Relaxed structures: Zn on Ga2AsSb(110)

The contact is strained to fit the semiconductor's face, in one or more orientations, and the learned potential PET-MAD chose the terminations. DFT then relaxed each cell, with the semiconductor's middle held.

A periodic cell with two interfaces (As24Ga52Sb28Zn83), relaxed in r2SCAN:
187
Lattice="4.1757 5.9053 0 -12.5271 5.9053 0 4.8553 -3.991 39.8725" pbc="T T T"
Sb -2.088 1.476 1.044
Ga -8.351 5.803 1.044
Ga -4.176 5.803 1.044
Ga 0 5.803 1.044
Ga 4.176 5.803 1.044
Sb -10.439 7.381 1.044
Sb -6.264 7.381 1.044
Sb -2.088 7.381 1.044
Ga -6.264 3.055 3.132
Ga -2.088 3.055 3.132
Ga 2.088 3.055 3.132
As -8.351 4.429 3.132
As -4.176 4.429 3.132
As 0 4.429 3.132
Ga -6.264 8.96 3.132
As -8.351 10.334 3.132
Ga 0 -0.103 5.22
Sb -2.088 1.476 5.22
Ga -8.351 5.803 5.22
Ga -4.176 5.803 5.22
Ga 0 5.803 5.22
Sb -10.439 7.381 5.22
Sb -6.264 7.381 5.22
Sb -2.088 7.381 5.22
Ga 2.083 3.046 7.309
Ga -6.262 3.057 7.314
Ga -2.089 3.056 7.323
As -8.354 4.422 7.284
As -4.173 4.439 7.296
As 0.006 4.431 7.295
As 4.167 4.425 7.294
Ga -6.271 8.954 7.317
Ga 0.005 5.848 9.337
Ga -0.025 -0.104 9.368
Sb 2.088 1.437 9.379
Sb -2.084 1.508 9.44
Ga -8.337 5.764 9.376
Ga -4.172 5.836 9.361
Sb -6.281 7.387 9.413
Sb -2.079 7.408 9.417
Ga 2.048 3.103 11.392
As -8.315 4.391 11.43
As 4.132 4.422 11.444
As -4.147 4.512 11.447
As 0.003 4.501 11.419
Ga -6.19 3.063 11.533
Ga -2.09 3.12 11.527
Ga -6.26 8.992 11.496
Sb 1.976 1.36 13.402
Zn -8.35 5.785 13.396
Ga -0.158 -0.254 13.6
Sb -6.233 7.399 13.597
Ga -0.23 5.573 13.671
Ga -4.151 5.733 13.651
Sb -2.06 7.559 13.781
Sb -1.829 1.885 13.863
Zn -5.456 3.948 15.291
Zn -0.54 3.704 15.444
Zn -2.988 4.446 15.45
Zn -3.96 1.805 15.485
Ga -7.949 4.384 15.532
Zn 1.59 5.276 15.535
Zn 2.078 -0.303 15.634
Zn 4.052 4.155 15.601
Zn -8.208 7.325 15.627
Zn 1.878 2.625 15.668
Zn -5.963 8.914 15.693
Zn -3.961 3.298 17.617
Zn -6.35 4.541 17.639
Zn -1.666 4.886 17.56
Zn -4.09 6.045 17.563
Zn -1.896 7.534 17.573
Zn -4.261 8.706 17.565
Zn 1.118 1.075 17.672
Zn -1.423 2.17 17.658
Zn 3.427 2.691 17.732
Zn 0.769 3.735 17.703
Zn 3.09 5.498 17.657
Zn -8.74 5.832 17.73
Zn 0.561 6.443 17.652
Zn -6.462 7.27 17.703
Zn 5.587 4.28 17.773
Zn 2.171 -0.255 19.818
Zn 4.369 1.345 19.806
Zn -2.989 2.006 19.813
Zn 1.768 2.475 19.845
Zn -5.461 3.155 19.8
Zn -7.902 4.368 19.831
Zn -3.211 4.718 19.806
Zn 1.545 5.174 19.832
Zn -5.676 5.943 19.818
Zn -1.012 6.309 19.819
Zn -3.493 7.508 19.812
Zn -5.944 8.789 19.805
Zn -0.405 0.868 19.852
Zn -0.738 3.59 19.851
Zn 4.05 4.076 19.866
Zn 3.398 2.582 21.946
Zn 0.631 6.45 21.94
Zn -6.591 7.328 21.948
Zn 3.727 -0.181 21.972
Zn 1.204 0.995 21.978
Zn -1.336 2.131 21.96
Zn -3.88 3.31 21.988
Zn 0.89 3.723 22.014
Zn 5.641 4.188 21.98
Zn -6.381 4.562 21.971
Zn -1.65 4.89 21.952
Zn 3.154 5.34 22.001
Zn -4.114 6.074 21.953
Zn -1.898 7.628 21.984
Zn -4.385 8.875 21.973
Zn 2.221 -0.255 24.132
Zn 4.317 1.331 24.084
Zn -2.895 1.988 24.123
Zn 6.548 2.814 24.138
Zn -5.52 3.172 24.07
Zn -0.707 3.479 24.123
Zn 4.017 3.951 24.12
Zn -3.173 4.756 24.095
Zn 1.607 5.153 24.13
Zn -5.667 5.977 24.094
Zn -0.887 6.259 24.053
Zn -3.547 7.595 24.093
Zn -0.425 0.859 24.177
Zn 1.842 2.407 24.206
Zn -7.986 4.369 24.253
Zn 1.466 -1.704 26.124
Zn -3.814 3.348 26.146
Zn -1.93 7.472 26.1
Zn 1.151 0.85 26.237
Zn 5.909 1.226 26.199
Zn 0.867 3.697 26.238
Zn -6.326 4.563 26.211
Zn -1.593 4.885 26.211
Zn 0.642 6.447 26.221
Zn 3.135 5.241 26.286
Zn -4.111 6.075 26.257
Zn 3.737 -0.236 26.449
Sb 2.779 -2.451 28.294
Sb 2.83 3.522 28.349
Ga -3.597 7.547 28.279
Ga -3.382 1.684 28.39
Ga 4.784 1.722 28.389
Ga 0.784 1.781 28.446
Sb -5.61 3.298 28.431
Sb -1.342 3.399 28.383
Ga 2.744 -0.928 30.472
As 4.826 0.444 30.519
As -3.486 0.458 30.543
Ga -5.613 5.01 30.493
Ga -1.398 5.005 30.454
Ga 2.791 5.031 30.486
As -3.517 6.338 30.467
As 0.703 0.482 30.554
Sb -1.402 3.414 32.546
Sb 2.766 -2.517 32.554
Ga -3.487 1.837 32.596
Ga 0.695 1.847 32.609
Ga 4.854 1.818 32.589
Sb -5.593 3.387 32.552
Sb 2.783 3.413 32.554
Ga -3.507 7.709 32.563
Ga 2.767 -0.936 34.653
As -3.496 0.438 34.653
As 0.68 0.438 34.653
As 4.855 0.438 34.653
Ga -5.584 4.969 34.653
Ga -1.408 4.969 34.653
Ga 2.767 4.969 34.653
As -3.496 6.343 34.653
Sb 2.767 -2.515 36.741
Ga -3.496 1.812 36.741
Ga 0.68 1.812 36.741
Ga 4.855 1.812 36.741
Sb -5.584 3.39 36.741
Sb -1.408 3.39 36.741
Sb 2.767 3.39 36.741
Ga -3.496 7.717 36.741
Ga -1.408 -0.936 38.829
Ga 2.767 -0.936 38.829
As -3.496 0.438 38.829
As 0.68 0.438 38.829
As 4.855 0.438 38.829
Ga -5.584 4.969 38.829
Ga -1.408 4.969 38.829
As -3.496 6.343 38.829

A periodic cell with two interfaces (As24Ga47Sb24Zn91), relaxed in r2SCAN:
186
Lattice="4.1757 5.9053 0 -12.5271 5.9053 0 6.0466 0.0694 38.5023" pbc="T T T"
Sb -2.088 1.476 1.044
Ga -8.351 5.803 1.044
Ga -4.176 5.803 1.044
Ga 0 5.803 1.044
Ga 4.176 5.803 1.044
Sb -10.439 7.381 1.044
Sb -6.264 7.381 1.044
Sb -2.088 7.381 1.044
Ga -2.088 3.055 3.132
Ga 2.088 3.055 3.132
As -8.351 4.429 3.132
As -4.176 4.429 3.132
As 0 4.429 3.132
Ga -6.264 8.96 3.132
Ga -2.088 8.96 3.132
As -8.351 10.334 3.132
Sb -2.088 1.476 5.22
Ga -8.351 5.803 5.22
Ga -4.176 5.803 5.22
Ga 0 5.803 5.22
Ga 4.176 5.803 5.22
Sb -10.439 7.381 5.22
Sb -6.264 7.381 5.22
Sb -2.088 7.381 5.22
As 0.03 4.395 7.231
Ga 2.128 3.039 7.338
Ga -2.099 3.071 7.316
As -4.213 4.412 7.28
As 4.17 4.479 7.312
Ga -2.113 8.921 7.34
Ga -6.296 8.971 7.324
As -4.182 10.309 7.256
Ga 0.08 5.859 9.189
Ga -8.334 5.774 9.298
Ga -4.26 5.821 9.316
Ga 4.153 5.899 9.382
Sb -2.092 7.279 9.412
Sb -6.316 7.435 9.448
Sb 2.138 1.485 9.464
Sb 2.081 7.522 9.49
As 0.188 4.433 11.237
As -4.117 10.193 11.28
As -4.525 4.482 11.418
Zn -2.188 3.376 11.479
As 4.19 4.631 11.498
Ga -6.333 9.052 11.547
Ga 2.304 3.008 11.628
Ga -2.155 8.664 11.637
Zn 1.261 6.318 12.428
Zn -5.35 6.04 13.278
Zn -8.017 5.478 13.383
Zn -0.908 5.082 13.536
Zn 4.078 6.142 13.484
Zn 2.705 1.454 13.604
Zn 0.604 2.783 13.6
Zn -2.737 7.036 13.56
Zn -7.291 7.881 13.613
Zn -4.791 8.629 13.638
Zn -3.315 4.378 13.674
Zn -1.842 2.163 13.757
Zn -0.329 7.842 13.795
Zn -6.095 10.925 14.428
Zn -6.795 6.281 15.613
Zn -3.574 9.787 15.644
Zn 1.96 4.015 15.669
Zn -5.039 4.452 15.685
Zn -4.263 7.105 15.721
Zn -0.576 3.453 15.812
Zn 4.406 4.738 15.828
Zn 0.199 6.016 15.767
Zn 2.733 6.617 15.825
Zn 1.26 1.373 15.876
Zn 3.777 2.138 15.895
Zn -2.388 5.337 15.899
Zn -6.238 8.868 15.921
Zn -1.736 7.916 15.981
Zn 1.01 8.596 15.964
Zn -8.053 5.297 17.886
Zn -5.401 6.005 17.938
Zn -4.622 8.632 17.979
Zn -6.441 10.453 17.963
Zn 2.644 1.161 18.094
Zn 0.835 3.029 18.077
Zn 3.429 3.736 18.081
Zn -3.604 4.14 18.08
Zn -0.969 4.889 18.081
Zn 1.622 5.617 18.05
Zn 4.227 6.348 18.069
Zn -2.82 6.765 18.129
Zn -7.261 7.787 18.119
Zn -2.049 9.363 18.09
Zn -1.753 2.289 18.18
Zn -0.226 7.468 18.155
Zn -4.332 7.084 20.232
Zn -0.612 3.409 20.347
Zn 1.975 4.141 20.281
Zn -5.11 4.468 20.304
Zn 4.618 4.884 20.275
Zn -2.5 5.254 20.292
Zn 0.165 6.006 20.325
Zn -6.902 6.319 20.267
Zn -6.102 8.937 20.284
Zn -3.51 9.678 20.325
Zn -5.271 11.523 20.265
Zn 1.221 1.547 20.384
Zn 3.844 2.318 20.356
Zn 2.791 6.721 20.363
Zn 0.934 8.601 20.392
Zn -1.739 7.809 20.503
Zn 6.145 4.536 22.432
Zn 3.501 3.831 22.547
Zn -1.075 4.876 22.45
Zn -5.48 5.945 22.545
Zn -4.634 8.476 22.521
Zn 2.804 1.188 22.558
Zn 0.853 3.096 22.569
Zn 1.692 5.666 22.566
Zn -0.201 7.42 22.596
Zn 2.44 8.188 22.604
Zn -3.747 4.094 22.679
Zn 4.269 6.377 22.679
Zn -2.94 6.611 22.72
Zn -7.176 7.8 22.67
Zn -3.787 11.11 22.707
Zn -2.088 9.207 22.853
Zn 1.346 1.679 24.685
Zn 0.1 5.752 24.668
Zn 1 8.422 24.75
Zn 3.904 2.415 24.79
Zn -0.637 3.27 24.831
Zn 2.11 4.239 24.833
Zn -2.506 5.018 24.811
Zn 7.187 5.562 24.768
Zn -6.005 8.887 24.783
Zn 4.677 4.887 24.871
Zn -2.113 7.666 24.941
Zn -3.404 9.92 25.089
Zn -5.041 4.288 25.167
Sb -4.492 7.764 26.803
Ga 1.876 5.705 26.891
Ga -6.286 5.659 26.952
Sb -0.166 7.539 27.035
Sb 3.875 7.504 26.954
Sb 4.072 1.307 27.118
Ga 5.961 5.812 27.141
Ga -2.429 5.966 27.08
Ga 3.946 3.072 29.107
Ga -0.224 3.187 29.069
As 1.891 4.487 29.085
Ga -4.384 9.098 29.065
As 5.998 4.463 29.197
As -2.301 4.587 29.159
Ga -0.18 9.111 29.183
As -2.256 10.431 29.174
Sb 3.949 1.525 31.207
Ga -6.461 5.894 31.23
Ga -2.304 5.915 31.244
Ga 1.895 5.851 31.186
Ga 6.017 5.883 31.226
Sb -0.182 7.441 31.192
Sb -4.385 7.49 31.156
Sb 3.947 7.482 31.159
Ga -0.217 3.125 33.283
Ga 3.959 3.125 33.283
As -2.305 4.499 33.283
As 1.871 4.499 33.283
As 6.047 4.499 33.283
Ga -4.393 9.03 33.283
Ga -0.217 9.03 33.283
As -2.305 10.404 33.283
Sb 3.959 1.546 35.37
Ga -6.48 5.872 35.37
Ga -2.305 5.872 35.37
Ga 1.871 5.872 35.37
Ga 6.047 5.872 35.37
Sb -4.393 7.451 35.37
Sb -0.217 7.451 35.37
Sb 3.959 7.451 35.37
Ga -0.217 3.125 37.458
Ga 3.959 3.125 37.458
As -2.305 4.499 37.458
As 1.871 4.499 37.458
As 6.047 4.499 37.458
Ga -4.393 9.03 37.458
Ga -0.217 9.03 37.458
As -2.305 10.404 37.458

A periodic cell with two interfaces (As24Ga52Sb28Zn83), relaxed in r2SCAN:
187
Lattice="-8.3514 0 0 -4.1757 -11.8105 0 0.3659 3.3467 39.9919" pbc="T T T"
Sb -10.439 -10.334 1.044
Sb -6.264 -10.334 1.044
Ga -8.351 -6.008 1.044
Ga -4.176 -6.008 1.044
Sb -6.264 -4.429 1.044
Sb -2.088 -4.429 1.044
Ga -8.351 -0.103 1.044
Ga -4.176 -0.103 1.044
Ga -10.439 -8.755 3.132
Ga -6.264 -8.755 3.132
As -8.351 -7.381 3.132
As -4.176 -7.381 3.132
Ga -6.264 -2.85 3.132
Ga -2.088 -2.85 3.132
As -8.351 -1.476 3.132
As -4.176 -1.476 3.132
Sb -10.439 -10.334 5.22
Sb -6.264 -10.334 5.22
Ga -8.351 -6.008 5.22
Ga -4.176 -6.008 5.22
Sb -6.264 -4.429 5.22
Sb -2.088 -4.429 5.22
Ga -8.351 -0.103 5.22
Ga -4.176 -0.103 5.22
Ga -10.448 -8.762 7.321
Ga -6.272 -8.766 7.322
As -8.363 -7.378 7.299
As -4.181 -7.378 7.299
Ga -6.268 -2.844 7.304
Ga -2.095 -2.849 7.311
As -8.359 -1.486 7.289
As -4.181 -1.481 7.293
Sb -10.461 -10.367 9.397
Sb -6.284 -10.378 9.406
Ga -8.364 -5.957 9.35
Ga -4.183 -5.958 9.351
Sb -6.275 -4.398 9.402
Sb -2.098 -4.364 9.446
Ga -8.356 -0.137 9.383
Ga -4.215 -0.135 9.392
Ga -6.267 -8.666 11.392
As -8.404 -7.381 11.357
As -4.149 -7.382 11.363
Ga -10.443 -8.772 11.454
Ga -2.145 -2.69 11.507
As -8.315 -1.455 11.518
As -4.293 -1.422 11.541
Ga -6.285 -2.955 11.6
Sb -6.342 -10.298 13.476
Ga -8.192 0.069 13.506
Ga -4.215 -6.371 13.643
Ga -8.486 -6.312 13.611
Sb -6.338 -4.753 13.595
Sb -2.185 -4.403 13.575
Ga -4.324 -0.035 13.663
Sb -10.428 -9.885 13.804
Zn -3.796 -8.13 15.437
Zn -8.876 -8.035 15.424
Zn -6.388 -8.521 15.494
Zn -7.845 -1.223 15.623
Zn -3.698 -3.53 15.749
Zn -9.253 -3.374 15.736
Zn -5.086 -1.274 15.658
Zn -2.493 -1.128 15.711
Zn -10.542 -6.078 15.777
Zn -6.494 -3.431 15.758
Zn -0.863 0.948 15.822
Zn -10.561 -9.024 17.546
Zn -7.896 -9.068 17.613
Zn -6.429 -6.777 17.576
Zn -4.943 -9.043 17.658
Zn -3.734 -6.707 17.748
Zn -7.822 -4.516 17.672
Zn -5.129 -4.485 17.696
Zn -7.661 0.455 17.731
Zn -5.048 0.476 17.662
Zn -2.426 0.491 17.747
Zn -9.141 -6.736 17.806
Zn -2.259 -4.387 17.781
Zn -3.708 -1.971 17.831
Zn -9.295 -1.867 17.777
Zn -6.46 -1.89 17.791
Zn -6.453 -8.292 19.832
Zn -9.238 -8.296 19.908
Zn -3.657 -8.297 19.887
Zn -10.629 -5.947 19.892
Zn -7.789 -5.931 19.926
Zn -5.087 -5.934 19.917
Zn -9.195 -3.568 19.872
Zn -6.45 -3.555 19.867
Zn -3.696 -3.581 19.874
Zn -7.843 -1.141 19.904
Zn -5.067 -1.136 19.919
Zn -2.278 -1.129 19.876
Zn -6.434 1.209 19.914
Zn -3.699 1.209 19.907
Zn -0.854 1.196 19.86
Zn -5.07 -9.059 22.048
Zn -2.284 -4.326 22.029
Zn -9.222 -1.961 22.031
Zn -6.426 -1.968 22.011
Zn -3.655 -1.986 22.007
Zn -2.266 0.383 22.034
Zn -10.621 -9.054 22.083
Zn -7.816 -9.05 22.098
Zn -9.224 -6.698 22.058
Zn -6.45 -6.727 22.061
Zn -3.674 -6.729 22.063
Zn -7.823 -4.274 22.057
Zn -5.069 -4.332 22.06
Zn -7.834 0.397 22.054
Zn -5.025 0.374 22.067
Zn -7.84 -5.751 24.145
Zn -9.252 -8.242 24.239
Zn -3.657 -8.239 24.247
Zn -10.732 -5.877 24.228
Zn -9.316 -3.543 24.207
Zn -3.698 -3.496 24.224
Zn -2.345 -1.255 24.202
Zn -7.662 -1.238 24.186
Zn -6.393 1.127 24.178
Zn -3.618 1.086 24.221
Zn -0.821 1.065 24.178
Zn -6.369 -8.253 24.266
Zn -4.982 -5.871 24.254
Zn -6.367 -3.472 24.273
Zn -5.008 -1.252 24.288
Zn -9.079 -1.955 26.128
Zn -9.202 -6.51 26.152
Zn -6.523 -6.521 26.18
Zn -4.916 -9.243 26.283
Zn -10.644 -9.081 26.29
Zn -7.779 -9.117 26.324
Zn -7.649 0.272 26.31
Zn -5.069 -4.263 26.431
Zn -2.42 -4.346 26.395
Zn -7.79 -4.232 26.421
Zn -2.183 0.432 26.352
Zn -4.992 0.53 26.353
Sb -5.821 -1.066 28.312
Ga -3.866 -2.982 28.365
Ga -7.923 -2.744 28.45
Ga -3.743 -8.6 28.485
Sb -1.879 -1.187 28.467
Sb -5.824 -6.971 28.619
Sb -10.05 -6.899 28.581
Ga -7.957 -8.534 28.725
Ga -5.853 0.422 30.508
Ga -10.088 -5.291 30.646
Ga -5.874 -5.332 30.648
As -7.971 -3.977 30.633
Ga -1.689 0.503 30.56
As -7.928 1.829 30.554
As -3.823 -3.97 30.665
As -3.798 1.815 30.682
Ga -7.98 -8.57 32.708
Ga -3.801 -8.588 32.66
Sb -10.069 -6.988 32.659
Sb -5.89 -6.998 32.674
Ga -7.974 -2.638 32.719
Ga -3.807 -2.61 32.726
Sb -5.9 -1.064 32.67
Sb -1.701 -1.067 32.669
Ga -10.073 -5.409 34.772
Ga -5.898 -5.409 34.772
As -7.986 -4.035 34.772
As -3.81 -4.035 34.772
Ga -5.898 0.497 34.772
Ga -1.722 0.497 34.772
As -7.986 1.871 34.772
As -3.81 1.871 34.772
Ga -7.986 -8.566 36.86
Ga -3.81 -8.566 36.86
Sb -10.073 -6.988 36.86
Sb -5.898 -6.988 36.86
Ga -7.986 -2.661 36.86
Ga -3.81 -2.661 36.86
Sb -5.898 -1.082 36.86
Sb -1.722 -1.082 36.86
Ga -10.073 -5.409 38.948
Ga -5.898 -5.409 38.948
As -7.986 -4.035 38.948
As -3.81 -4.035 38.948
Ga -5.898 0.497 38.948
Ga -1.722 0.497 38.948
As -7.986 1.871 38.948
As -3.81 1.871 38.948

A periodic cell with two interfaces (As24Ga47Sb24Zn90), relaxed in r2SCAN:
185
Lattice="8.3514 5.9053 0 -8.3514 5.9053 0 0.0426 -4.4424 38.5853" pbc="T T T"
Ga 0 -0.103 1.044
Sb -2.088 1.476 1.044
Sb 2.088 1.476 1.044
Ga -4.176 5.803 1.044
Ga 0 5.803 1.044
Ga 4.176 5.803 1.044
Sb -2.088 7.381 1.044
Sb 2.088 7.381 1.044
Ga -2.088 3.055 3.132
Ga 2.088 3.055 3.132
As -4.176 4.429 3.132
As 0 4.429 3.132
As 4.176 4.429 3.132
Ga -2.088 8.96 3.132
Ga 2.088 8.96 3.132
As 0 10.334 3.132
Ga 0 -0.103 5.22
Sb -2.088 1.476 5.22
Sb 2.088 1.476 5.22
Ga -4.176 5.803 5.22
Ga 0 5.803 5.22
Ga 4.176 5.803 5.22
Sb -2.088 7.381 5.22
Sb 2.088 7.381 5.22
Ga -2.108 3.025 7.338
Ga 2.074 3.027 7.337
As -4.184 4.402 7.263
As -0.02 4.406 7.269
As 4.15 4.41 7.276
Ga 2.069 8.936 7.342
Ga -2.094 8.965 7.311
As -0.007 10.314 7.256
Ga -0.031 -0.133 9.303
Ga -4.147 5.795 9.292
Ga -0.036 5.823 9.292
Ga 4.121 5.8 9.316
Sb -2.119 1.434 9.438
Sb 2.081 1.422 9.424
Sb -2.118 7.444 9.45
Sb 2.06 7.411 9.51
As -0.042 4.365 11.338
As -4.023 4.478 11.369
As -0.049 10.428 11.439
As 4.017 4.526 11.487
Ga -2.092 2.908 11.629
Ga 2.023 2.966 11.559
Zn -6.078 3.194 11.573
Ga 6.155 3.175 11.588
Zn 0.153 7.787 11.923
Zn -3.977 5.946 13.3
Zn -0.029 5.666 13.411
Zn 2.193 1.333 13.478
Zn 0.072 2.748 13.548
Zn -1.806 7.48 13.521
Zn -0.047 -0.138 13.586
Zn 4.333 2.789 13.593
Zn 3.99 5.893 13.551
Zn -2.164 1.388 13.664
Zn 1.874 7.421 13.704
Zn -4.283 2.72 13.852
Zn -6.412 4.169 14.043
Zn 6.235 5.03 14.875
Zn 2.042 5.512 15.335
Zn -2.218 5.761 15.26
Zn -2.464 3.175 15.591
Zn -4.489 4.663 15.626
Zn 1.629 0.221 15.678
Zn -0.556 1.533 15.716
Zn 1.873 2.877 15.713
Zn -0.185 4.324 15.701
Zn 3.989 1.353 15.775
Zn 4.108 4.122 15.826
Zn -0.017 7.119 15.754
Zn 0.071 9.852 15.818
Zn 6.25 2.682 15.979
Zn -3.888 0.915 16.122
Zn 2.259 8.265 16.218
Zn 0.026 0.157 17.739
Zn -6.224 4.603 17.653
Zn -4.062 3.198 17.787
Zn -2.022 1.696 17.862
Zn -1.764 4.439 17.887
Zn 0.333 2.917 18.027
Zn 2.656 4.158 18.048
Zn 0.586 5.647 18.048
Zn 2.411 1.402 18.145
Zn 4.742 2.652 18.156
Zn 5.038 5.33 18.241
Zn -3.851 5.883 18.195
Zn -1.529 7.05 18.185
Zn 7.096 3.846 18.401
Zn 2.901 6.804 18.433
Zn 0.796 8.266 18.446
Zn 0.727 -1.077 19.95
Zn -5.499 3.409 19.937
Zn -1.433 0.352 20.076
Zn -3.529 1.859 20.108
Zn 0.915 1.523 20.304
Zn -1.149 3.024 20.286
Zn 1.221 4.269 20.334
Zn 3.3 2.729 20.424
Zn -3.191 4.568 20.423
Zn 3.565 5.392 20.537
Zn -0.826 5.774 20.47
Zn 3.032 0.062 20.629
Zn 5.585 3.966 20.673
Zn -2.925 7.2 20.677
Zn -0.604 8.491 20.679
Zn 1.681 7.125 20.824
Zn -6.873 3.529 22.164
Zn -0.814 -1.03 22.349
Zn -3.065 0.332 22.297
Zn -2.607 3.058 22.53
Zn 1.809 2.796 22.635
Zn -0.127 4.433 22.634
Zn -0.493 1.651 22.688
Zn -0.029 7.083 22.747
Zn 2.331 5.575 22.771
Zn 1.561 0.161 22.902
Zn 3.889 1.343 22.865
Zn -4.894 2.076 23.034
Zn 6.058 2.579 22.995
Zn -2.295 5.801 23.045
Zn -4.538 4.649 23.081
Zn 3.833 3.604 23.958
Zn 8.098 3.165 24.352
Zn -2.086 1.168 24.692
Zn -1.211 3.633 24.698
Zn -6.281 3.931 24.768
Zn 6.021 4.521 24.751
Zn 3.915 5.995 24.838
Zn 1.632 7.188 24.824
Zn 1.412 4.417 24.861
Zn 0.095 -0.216 25.097
Zn -0.64 6.074 25.102
Zn 2.801 0.384 25.21
Zn -3.154 5.461 25.457
Sb 2.119 2.976 26.941
Sb 6.302 3.044 26.993
Ga -4.145 1.234 27.061
Ga 0.026 1.309 27.086
Ga 4.275 1.316 27.104
Sb -2.122 3.003 27.078
Sb -6.151 2.939 27.202
Ga 0.027 7.289 27.201
Ga 2.149 4.521 29.118
Ga -2.029 -1.373 29.168
Ga 2.123 -1.288 29.242
As -4.111 -0.02 29.209
As 0.029 0.031 29.235
Ga -2.059 4.598 29.218
As 0.055 5.9 29.241
As 4.21 0.066 29.257
Sb 2.127 2.965 31.247
Ga -4.135 1.358 31.281
Ga 0.046 1.382 31.307
Ga 4.218 1.403 31.331
Sb -6.216 2.947 31.269
Sb -2.053 2.945 31.261
Sb 6.318 2.951 31.263
Ga 0.048 7.277 31.307
Ga -2.045 -1.387 33.366
Ga 2.13 -1.387 33.366
As -4.133 -0.013 33.366
As 0.043 -0.013 33.366
As 4.218 -0.013 33.366
Ga -2.045 4.518 33.366
Ga 2.13 4.518 33.366
As 0.043 5.892 33.366
Ga -4.133 1.36 35.454
Ga 0.043 1.36 35.454
Ga 4.218 1.36 35.454
Sb -6.221 2.939 35.454
Sb -2.045 2.939 35.454
Sb 2.13 2.939 35.454
Sb 6.306 2.939 35.454
Ga 0.043 7.266 35.454
Ga -2.045 -1.387 37.541
Ga 2.13 -1.387 37.541
As -4.133 -0.013 37.541
As 0.043 -0.013 37.541
As 4.218 -0.013 37.541
Ga -2.045 4.518 37.541
Ga 2.13 4.518 37.541
As 0.043 5.892 37.541
